Relaxed crystal structures

Na2H3IO6 (R3), relaxed in r2SCAN+rVV10:
{"group": "R3", "cell": {"a": 5.753, "c": 12.938}, "sites": [["I", "3a", 0, 0, 0], ["Na", "3a", 0, 0, 0.3633], ["Na", "3a", 0, 0, 0.6446], ["O", "9b", 0.2829, 0.0227, 0.0909], ["O", "9b", 0.7094, -0.0361, 0.9284], ["H", "9b", 0.3098, 0.1308, 0.1559]]}

Na2H4TeO6 (C2/m), relaxed in r2SCAN+rVV10:
{"group": "C2/m", "cell": {"a": 5.858, "b": 9.966, "c": 4.515, "beta": 99.5}, "sites": [["Te", "2a", 0, 0, 0], ["Na", "4g", 0, 0.3393, 0], ["O", "4i", 0.7689, 0, 0.2418], ["O", "8j", 0.1708, 0.1433, 0.2447], ["H", "8j", 0.1921, 0.1102, 0.4552]]}

NaGeP (P63mc), relaxed in r2SCAN:
{"group": "P6_3mc", "cell": {"a": 3.644, "c": 11.259}, "sites": [["Na", "2b", "1/3", "2/3", 0], ["Ge", "2a", 0, 0, 0.2911], ["P", "2b", "1/3", "2/3", 0.6879]]}

Na3Sn2GeP3 (Cm), relaxed in r2SCAN+rVV10:
{"group": "Cm", "cell": {"a": 6.558, "b": 11.36, "c": 6.257, "beta": 110.4}, "sites": [["Na", "2a", 0.6667, 0, 0], ["Na", "4b", 0.1835, 0.1654, 0.0002], ["P", "2a", 0.4434, 0, 0.3456], ["P", "4b", 0.9685, 0.1577, 0.3436], ["Ge", "2a", 0.1962, 0, 0.5537], ["Sn", "4b", 0.2, 0.3327, 0.5637]]}

NaSnP (P3m1), relaxed in r2SCAN+rVV10:
{"group": "P3m1", "cell": {"a": 3.878, "c": 5.833}, "sites": [["Na", "1a", 0, 0, 0], ["P", "1b", "1/3", "2/3", 0.3226], ["Sn", "1c", "2/3", "1/3", 0.5488]]}
